Relaxed structures from a DFT study of Co at the (11-22)[1-100] symmetric tilt grain boundary in hcp Ru

They can include metastable forms and reference structures, such as a clean host or a free molecule. Learned potentials proposed many of the starting structures, and made any amorphous part.

A bicrystal and its third vector (CoRu175, net moment 1.6 μB), relaxed in r2SCAN:
176
Lattice="9.3673 5.0477 -0.001 0 10.0955 0 -0.0027 0 25.3636" pbc="T T T"
Ru 0.764 2.329 0
Ru 1.581 4.853 0.001
Ru 6.265 4.853 0.001
Ru 0.764 7.377 0
Ru 5.448 7.376 0.001
Ru 1.581 9.901 0
Ru 6.265 9.9 0
Ru 5.448 12.424 0
Ru 3.111 3.064 1.25
Ru 3.917 5.588 1.249
Ru 8.6 5.588 1.249
Ru 3.113 8.112 1.249
Ru 7.795 8.113 1.25
Ru 3.917 10.636 1.25
Ru 8.601 10.636 1.249
Ru 7.796 13.159 1.25
Ru 1.582 1.25 2.324
Ru 0.763 3.775 2.324
Ru 5.446 3.774 2.324
Ru 1.583 6.298 2.324
Ru 6.266 6.298 2.325
Ru 0.763 8.822 2.324
Ru 5.446 8.822 2.324
Ru 6.266 11.345 2.323
Ru 3.12 4.497 3.506
Ru 7.804 4.496 3.505
Ru 3.908 7.021 3.507
Ru 8.593 7.021 3.505
Ru 3.12 9.543 3.507
Ru 7.804 9.544 3.506
Ru 3.909 12.068 3.505
Ru 8.592 12.068 3.507
Ru 1.563 2.69 4.624
Ru 0.782 5.217 4.622
Ru 5.464 5.216 4.622
Ru 1.563 7.742 4.621
Ru 6.245 7.74 4.622
Ru 0.783 10.264 4.624
Ru 5.466 10.264 4.621
Ru 6.247 12.788 4.622
Ru 3.907 3.43 5.786
Ru 3.122 5.951 5.788
Ru 7.805 5.954 5.784
Ru 3.906 8.478 5.783
Ru 8.59 8.478 5.786
Ru 3.123 11.005 5.783
Ru 7.806 11.002 5.785
Ru 8.591 13.527 5.784
Ru 0.777 1.618 6.902
Ru 1.562 4.14 6.906
Ru 6.249 4.139 6.903
Ru 0.781 6.666 6.907
Ru 5.466 6.664 6.906
Ru 1.565 9.191 6.915
Ru 6.25 9.188 6.905
Ru 5.464 11.713 6.904
Ru 3.124 2.352 8.066
Ru 3.903 4.876 8.069
Ru 8.589 4.878 8.066
Ru 3.124 7.403 8.065
Ru 7.808 7.402 8.063
Ru 3.905 9.928 8.064
Ru 8.59 9.923 8.065
Ru 7.806 12.445 8.069
Ru 0.787 3.073 9.199
Ru 5.464 3.076 9.184
Ru 1.567 5.597 9.186
Ru 6.262 5.6 9.188
Ru 0.777 8.128 9.186
Ru 5.46 8.122 9.182
Ru 6.241 10.646 9.189
Ru 1.572 10.653 9.181
Ru 3.091 3.798 10.365
Ru 3.919 6.317 10.358
Ru 8.603 6.315 10.357
Ru 3.104 8.842 10.363
Ru 7.789 8.84 10.362
Ru 3.912 11.374 10.357
Ru 8.612 11.36 10.369
Ru 7.792 13.888 10.36
Co 1.57 1.972 11.404
Ru 0.78 4.487 11.427
Ru 5.453 4.508 11.437
Ru 1.568 7.034 11.435
Ru 6.257 7.036 11.437
Ru 0.786 9.581 11.449
Ru 5.449 9.555 11.435
Ru 6.257 12.079 11.436
Ru 3.916 2.718 12.683
Ru 3.103 5.245 12.675
Ru 7.784 5.24 12.68
Ru 3.914 7.77 12.683
Ru 8.623 7.755 12.677
Ru 3.093 10.302 12.667
Ru 7.786 10.288 12.687
Ru 8.603 12.817 12.677
Ru 1.562 1.981 13.883
Ru 0.764 4.509 13.927
Ru 5.45 4.504 13.928
Ru 1.57 7.032 13.931
Ru 6.254 7.033 13.925
Ru 0.762 9.553 13.931
Ru 5.446 9.554 13.927
Ru 6.25 12.079 13.929
Ru 3.095 3.791 14.993
Ru 3.919 6.318 15.001
Ru 8.597 6.322 15
Ru 3.1 8.843 15.003
Ru 7.78 8.848 14.999
Ru 3.918 11.369 14.997
Ru 8.601 11.368 15.002
Ru 7.782 13.891 15.004
Ru 0.777 3.072 16.167
Ru 5.454 3.074 16.183
Ru 1.562 5.599 16.181
Ru 6.246 5.598 16.182
Ru 0.773 8.123 16.184
Ru 5.455 8.122 16.182
Ru 6.244 10.647 16.182
Ru 1.563 10.654 16.168
Ru 3.117 2.356 17.294
Ru 3.898 4.879 17.296
Ru 8.582 4.88 17.297
Ru 3.118 7.404 17.295
Ru 7.803 7.401 17.298
Ru 3.898 9.928 17.297
Ru 8.585 9.92 17.292
Ru 7.802 12.451 17.299
Ru 0.775 1.616 18.456
Ru 1.558 4.139 18.458
Ru 6.243 4.141 18.461
Ru 0.775 6.664 18.46
Ru 5.459 6.664 18.46
Ru 1.56 9.19 18.46
Ru 6.243 9.187 18.46
Ru 5.459 11.712 18.461
Ru 3.901 3.431 19.579
Ru 3.116 5.954 19.58
Ru 7.801 5.955 19.579
Ru 3.901 8.478 19.578
Ru 8.585 8.478 19.579
Ru 3.117 11.003 19.579
Ru 7.801 11.002 19.578
Ru 8.585 13.526 19.579
Ru 1.557 2.692 20.741
Ru 0.776 5.216 20.741
Ru 5.46 5.216 20.742
Ru 1.557 7.74 20.742
Ru 6.241 7.74 20.743
Ru 0.777 10.264 20.742
Ru 5.46 10.264 20.743
Ru 6.242 12.787 20.743
Ru 3.115 4.496 21.858
Ru 7.798 4.497 21.858
Ru 3.903 7.02 21.858
Ru 8.587 7.02 21.858
Ru 3.115 9.545 21.858
Ru 7.798 9.545 21.858
Ru 3.903 12.068 21.858
Ru 8.587 12.068 21.858
Ru 1.577 1.25 23.04
Ru 0.758 3.773 23.04
Ru 5.441 3.774 23.041
Ru 1.577 6.298 23.04
Ru 6.26 6.298 23.041
Ru 0.757 8.822 23.04
Ru 5.441 8.821 23.04
Ru 6.261 11.346 23.041
Ru 3.107 3.065 24.115
Ru 3.911 5.588 24.115
Ru 8.595 5.588 24.115
Ru 3.106 8.112 24.115
Ru 7.791 8.112 24.115
Ru 3.911 10.636 24.115
Ru 8.595 10.636 24.115
Ru 7.79 13.159 24.115

A bicrystal and its third vector (CoRu43, net moment 1.7 μB), relaxed in r2SCAN:
44
Lattice="4.6836 0 -0.0015 0 5.0477 -0.0005 -0.008 -0.0024 25.312" pbc="T T T"
Ru 0.766 2.332 0.001
Ru 1.58 4.857 0.002
Ru 3.917 0.543 1.251
Ru 3.111 3.067 1.251
Ru 1.582 1.254 2.327
Ru 0.764 3.777 2.326
Ru 3.908 1.976 3.509
Ru 3.121 4.499 3.508
Ru 0.781 0.172 4.625
Ru 1.563 2.696 4.624
Ru 3.123 0.907 5.785
Ru 3.907 3.432 5.786
Ru 0.78 1.622 6.906
Ru 1.563 4.145 6.917
Ru 3.123 2.35 8.062
Ru 3.907 4.878 8.062
Ru 1.572 0.56 9.189
Ru 0.788 3.083 9.203
Ru 3.096 3.794 10.347
Ru 3.909 1.27 10.351
Co 1.568 1.979 11.389
Ru 0.781 4.52 11.421
Ru 3.085 0.195 12.64
Ru 3.925 2.703 12.646
Ru 1.553 1.98 13.848
Ru 0.751 4.499 13.89
Ru 3.903 1.267 14.954
Ru 3.085 3.789 14.956
Ru 1.553 0.555 16.124
Ru 0.765 3.068 16.124
Ru 3.108 2.353 17.25
Ru 3.889 4.871 17.245
Ru 0.767 1.612 18.407
Ru 1.549 4.139 18.409
Ru 3.108 0.902 19.53
Ru 3.892 3.425 19.528
Ru 0.765 0.163 20.69
Ru 1.548 2.688 20.692
Ru 3.893 1.968 21.808
Ru 3.106 4.493 21.808
Ru 1.566 1.247 22.989
Ru 0.749 3.77 22.99
Ru 3.902 0.537 24.064
Ru 3.096 3.062 24.065
